Relaxed structures: amorphous Si oxynitride with 12% N

A learned potential made each cell by melting and quenching, and DFT then relaxed it at 0 K.

A cell of the glass, with its volume free (N8O58Si35), relaxed in r2SCAN+rVV10:
101
Lattice="10.9633 0 0 0 10.9633 0 0 0 10.9633" pbc="T T T"
Si 2.621 6.702 -0.001
Si 5.358 1.864 0.118
Si 10.274 6.691 0.224
O 7.335 7.009 0.457
N 8.181 9.576 0.451
O 2.192 8.126 0.626
O 0.533 3.285 0.686
Si 6.865 8.498 0.817
Si 9.85 9.492 0.77
O 9.367 5.563 0.966
O 3.333 5.729 1.034
N 6.599 4.618 1.234
N 10.548 7.992 1.308
Si 7.812 5.796 1.461
O 5.152 2.384 1.644
O 10.18 10.619 1.898
Si 1.241 8.069 1.994
O 1.19 1.386 2.247
Si 0.898 3.005 2.244
O 6.142 8.433 2.223
Si 5.657 3.758 2.424
O 2.159 3.936 2.56
Si 0.537 0 2.74
Si 2.996 5.351 2.754
N 1.698 6.664 2.81
O 4.536 4.776 2.935
N 1.47 9.53 2.943
O 7.878 6.328 2.963
O 10.543 3.392 3.116
O 3.953 8.836 3.62
Si 5.567 8.836 3.648
O 6.416 3.27 3.798
O 5.939 10.357 3.998
Si 2.716 9.713 4.182
O 0.033 0.401 4.315
O 2.682 0.406 4.291
Si 7.724 6.962 4.426
Si 1.406 6.393 4.474
O 6.335 7.785 4.615
Si 10.882 3.772 4.697
N 2.943 5.716 4.704
O 9.049 7.838 4.744
O 8.248 0.078 4.819
O 0.202 5.369 4.787
Si 1.548 1.258 5.14
N 1.204 2.806 5.091
O 0.769 7.776 5.091
Si 6.684 10.932 5.303
Si 9.735 0.088 5.399
Si 5.988 2.987 5.362
O 9.479 3.757 5.541
O 7.641 5.772 5.459
O 5.976 1.375 5.634
O 4.587 3.714 5.696
Si 10.3 8.096 5.752
O 2.728 9.296 5.794
Si 3.616 4.974 6.078
O 10.187 9.678 6.074
Si 8.295 4.564 6.274
O 9.855 1.325 6.369
O 7.083 3.512 6.431
O 6.531 9.818 6.476
O 1.572 0.511 6.583
O 2.437 4.403 7.057
O 10.274 7.31 7.149
Si 2.324 10.122 7.122
O 4.406 5.971 7.16
Si 10.244 1.787 7.847
N 8.727 5.262 7.783
O 7.903 7.937 7.901
Si 6.681 9.005 7.874
O 0.595 2.703 7.954
Si 2.08 3.313 8.146
O 3.575 10.585 8.077
Si 9.106 6.89 8.176
O 1.23 9.466 8.151
O 3.195 2.162 8.326
O 5.38 8.107 8.286
O 8.976 2.609 8.404
Si 4.686 6.651 8.603
O 10.361 0.441 8.695
O 7.12 10.258 8.841
Si 8.935 4.102 8.986
Si 3.235 0.789 9.186
Si 0.569 10.471 9.269
O 3.298 6.854 9.506
O 2.041 4.076 9.6
O 5.627 5.739 9.585
O 10.349 4.412 9.669
O 9.673 7.052 9.717
O 1.772 0.453 9.811
O 7.755 4.244 10.019
O 5.369 3.206 10.173
O 10.79 9.721 10.445
Si 7.013 10.439 10.435
O 4.216 0.905 10.454
Si 0.736 4.314 10.477
Si 6.244 4.527 10.476
O 5.834 9.341 10.838
O 6.734 0.99 10.915
O 0.899 5.973 10.9

A cell of the glass, with its volume free (N8O58Si35), relaxed in r2SCAN+rVV10:
101
Lattice="11.2194 0 0 0 11.2194 0 0 0 11.2194" pbc="T T T"
Si 9.849 7.627 0.037
O 3.943 4.442 0.089
O 7.867 4.258 0.18
O 5.891 11.157 0.277
O 1.546 1.891 0.43
Si 4.279 6.002 0.36
Si 10.789 10.346 0.449
O 1.302 10.457 0.454
Si 7.789 2.732 0.738
Si 5.138 1.28 0.783
O 10.362 6.311 0.796
Si 6.856 7.328 0.786
O 1.787 7.989 0.866
O 10.261 8.94 0.945
O 5.939 8.652 0.963
O 0.28 3.98 1.202
O 6.308 2.293 1.265
O 10.712 0.392 1.445
Si 1.1 0.775 1.482
O 3.697 6.494 1.786
O 4.039 0.805 1.879
Si 11.112 5.377 1.927
O 8.775 2.697 1.987
O 7.146 6.77 2.25
Si 2.322 7.333 2.293
O 1.147 6.178 2.541
N 1.614 0.962 3.066
O 10.092 4.791 3.068
Si 3.346 1.002 3.349
Si 9.412 3.319 3.331
N 2.513 8.546 3.357
O 8.997 7.965 3.576
Si 7.507 7.299 3.7
O 10.364 2.093 3.809
O 3.883 2.458 3.814
O 6.581 8.522 4.251
Si 0.574 1.606 4.372
O 8.277 3.568 4.451
N 3.692 11.025 4.513
O 7.372 6.057 4.692
Si 3.006 9.359 4.658
O 1.294 2.942 4.833
O 10.896 9.476 4.846
O 5.73 3.984 4.95
Si 9.643 8.508 4.957
Si 4.369 3.159 5.208
Si 7.217 4.532 5.196
O 6.269 10.949 5.427
O 4.199 8.568 5.498
Si 6.92 9.469 5.517
O 0.42 0.564 5.621
O 0.756 5.415 5.653
O 8.524 9.458 5.701
Si 4.735 0.248 5.818
O 3.253 4.181 5.765
O 9.953 7.168 5.763
Si 1.606 4.017 6.017
O 1.951 9.598 5.952
O 4.715 1.834 6.138
Si 0.477 10.217 6.065
Si 10.963 6.229 6.607
O 7.522 4.579 6.771
N 6.325 8.823 7.045
Si 4.564 8.956 7.001
O 4.347 10.582 7.163
N 1.154 3.57 7.519
O 0.556 7.293 7.531
O 9.938 5.423 7.569
N 11.029 9.87 7.698
Si 8.528 4.802 7.997
O 3.977 7.976 8.088
O 9.468 0.984 8.415
O 2.467 5.854 8.496
Si 6.982 9.273 8.473
Si 0.31 8.422 8.634
O 8.429 9.817 8.635
Si 9.852 10.67 8.634
O 8.757 3.385 8.693
Si 2.084 4.244 8.658
O 3.538 3.499 8.821
O 7.759 5.7 9.14
Si 2.916 7.263 9.068
Si 9.307 2.167 9.536
N 1.785 8.554 9.494
O 5.936 3.85 9.714
O 10.395 7.902 9.733
O 5.992 9.302 9.682
Si 4.427 3.417 10.128
O 1.45 4.198 10.17
O 10.355 10.624 10.175
O 10.672 2.498 10.304
Si 6.884 5.002 10.334
O 3.657 7.017 10.474
O 8.25 1.756 10.722
O 4.386 1.922 10.733
Si 0.676 3.176 11.094
Si 2.24 9.11 11.062
O 3.733 9.719 11.074
Si 5.34 9.706 11.142
N 5.969 6.147 11.206
O 8.225 7.655 11.19

A cell of the glass, with its volume free (N8O58Si35), relaxed in r2SCAN+rVV10:
101
Lattice="11.1714 0 0 0 11.1714 0 0 0 11.1714" pbc="T T T"
Si 4.935 8.658 0.105
O 4.036 1.671 0.243
Si 9.197 3.402 0.215
Si 1.81 5.155 0.157
O 2.267 10.962 0.188
Si 4.373 3.262 0.331
O 10.867 10.726 0.258
Si 0.885 0.625 0.397
O 7.659 3.007 0.463
O 4.818 10.235 0.508
O 3.108 4.253 0.587
Si 3.701 0.192 0.836
O 9.617 4.845 0.85
Si 9.617 10.006 0.929
O 10.174 2.398 1.032
O 0.897 5.708 1.395
O 4.743 7.678 1.386
O 7.905 7.49 1.461
O 5.373 3.348 1.599
O 8.682 11.036 1.725
Si 6.898 2.927 1.897
O 10.017 8.852 2
N 0.929 1.201 2.097
Si 10.628 5.267 2.069
O 3.426 0.211 2.443
Si 10.803 2.307 2.522
O 7.003 1.488 2.625
O 6.087 5.687 2.718
Si 4.938 6.803 2.722
Si 8.97 7.788 2.68
O 7.737 3.887 2.898
O 9.899 6.456 2.923
Si 8.365 0.724 3.045
O 3.513 6.153 3.114
Si 2.022 0.409 3.216
N 10.968 3.933 3.158
O 9.66 1.624 3.434
Si 6.86 4.828 3.888
O 5.357 7.659 4.013
N 8.05 8.494 4.025
O 1.554 10.184 3.99
O 5.47 10.145 4.171
O 8.197 11.039 4.387
O 2.198 1.377 4.494
O 1.927 4.754 4.519
Si 6.408 8.769 4.456
O 5.826 3.79 4.65
Si 2.999 5.928 4.628
O 10.413 9.233 4.607
Si 0.449 4.199 4.738
Si 8.901 9.694 4.969
N 7.64 5.649 5.076
O 2.364 7.265 5.241
Si 0.549 9.927 5.263
O 0.456 2.819 5.565
O 4.155 5.495 5.684
Si 1.25 1.45 5.819
Si 5.022 10.114 5.763
N 0.022 0.282 5.89
Si 4.924 4.108 5.942
O 10.955 5.144 5.928
O 3.892 2.889 6.059
O 6.313 9.1 6.095
O 3.695 9.309 6.2
O 4.838 0.409 6.385
Si 2.559 8.213 6.531
Si 8.081 5.304 6.557
O 8.994 10.09 6.558
N 1.071 9.04 6.673
Si 3.873 1.563 6.975
Si 10.001 0.077 7.139
O 2.288 1.222 7.071
N 8.938 3.992 7.24
O 5.704 4.186 7.413
Si 10.594 4.533 7.407
O 9.204 1.371 7.649
O 8.222 6.559 7.552
O 2.884 7.373 7.895
O 0.381 3.371 8.075
Si 0.268 9.145 8.22
O 10.109 8.237 8.339
O 4.536 1.974 8.392
Si 8.667 2.716 8.377
O 10.842 10.644 8.399
O 10.537 5.739 8.504
Si 5.618 3.138 8.712
Si 9.371 6.871 8.668
O 7.121 2.56 8.804
O 1.285 8.694 9.402
Si 2.557 7.681 9.47
Si 0.177 2.999 9.669
N 9.618 3.062 9.778
O 5.118 3.76 10.122
O 8.603 6.877 10.094
O 3.819 8.398 10.152
O 0.819 1.648 10.287
O 2.254 6.36 10.347
O 0.836 4.187 10.504
O 6.373 8.286 10.637
O 8.747 9.335 10.917
Si 7.893 7.969 11.068

A cell of the glass, with its volume free (N8O58Si35), relaxed in r2SCAN+rVV10:
101
Lattice="11.4254 0 0 0 11.4254 0 0 0 11.4254" pbc="T T T"
O 6.041 9.981 0.207
Si 5.876 3.61 0.376
O 4.423 2.946 0.615
O 7.099 2.709 0.937
Si 7.282 9.408 1.047
O 4.1 0.051 1.123
Si 2.895 3.155 1.059
O 5.983 4.978 1.253
O 8.258 10.536 1.68
O 8.172 6.413 1.88
O 2.45 1.894 1.951
O 2.845 4.476 1.984
O 6.549 8.501 2.111
Si 3.194 0.525 2.388
Si 7.527 2.482 2.483
Si 6.958 5.447 2.453
O 8.771 1.458 2.636
O 0.896 5.975 2.693
O 10.723 11.136 2.704
O 10.425 7.931 2.754
O 1.964 10.949 2.754
Si 9.108 11.307 2.795
N 7.801 4.052 3.142
Si 9.005 7.135 3.074
O 6.297 1.717 3.191
Si 2.085 5.043 3.277
O 6.147 6.373 3.517
Si 11.245 6.751 3.584
Si 0.629 11.245 3.618
O 10.393 3.277 3.713
Si 6.451 8.027 3.679
O 4.008 0.788 3.766
N 9.827 5.865 3.878
Si 9.198 4.327 4.102
O 8.079 7.992 4.065
O 1.484 3.841 4.197
O 2.948 6.001 4.231
O 8.663 10.637 4.215
O 0.688 1.3 4.299
Si 5.293 1.518 4.418
Si 0.267 2.846 4.572
N 5.545 9.028 4.573
O 0.575 10.109 4.808
O 4.987 2.989 5.041
N 0.413 7.357 5.068
O 5.967 0.702 5.615
O 8.88 4.173 5.709
Si 0.127 8.885 5.727
Si 3.277 6.335 5.785
Si 8.956 10.725 5.776
O 9.818 0.651 5.902
O 3.495 7.916 6.035
O 4.564 5.409 6.094
Si 4.972 8.714 6.053
N 11.203 2.961 6.242
Si 4.666 3.815 6.372
O 10.06 9.564 6.423
Si 0.556 6.618 6.674
O 7.674 10.516 6.698
Si 10.921 1.392 6.831
Si 10.065 4.168 6.819
O 3.185 3.34 6.901
N 2.024 5.783 6.905
Si 6.196 11.228 6.927
O 0.863 0.539 7.036
O 10.744 5.634 6.978
O 5.883 7.672 6.955
N 4.904 10.14 7.165
N 0.394 8.221 7.35
O 5.694 3.763 7.641
Si 2.478 4.42 7.909
Si 10.664 9.168 8.128
O 6.451 0.765 8.215
O 10.211 1.377 8.279
O 9.456 3.822 8.281
O 2.426 10.323 8.332
Si 5.695 7.646 8.549
Si 1.213 11.353 8.509
Si 3.972 9.904 8.608
O 1.265 3.725 8.729
O 11.331 10.419 8.878
Si 5.3 4.637 8.974
O 3.66 4.769 8.998
O 4.243 8.323 8.962
O 9.428 8.649 8.971
O 5.868 6.14 9.067
Si 9.645 2.535 9.249
O 6.832 8.585 9.18
Si 7.219 0.779 9.648
O 1.417 1.155 9.564
O 8.249 2.018 9.839
Si 8.142 9.2 9.831
O 8.09 10.826 9.767
O 4.254 10.788 9.936
Si 1.012 2.697 9.979
O 5.963 3.874 10.223
O 10.841 2.786 10.33
O 6.068 0.937 10.787
O 1.891 3.211 11.221
Si 5.058 11.18 11.274
O 8.248 8.691 11.362
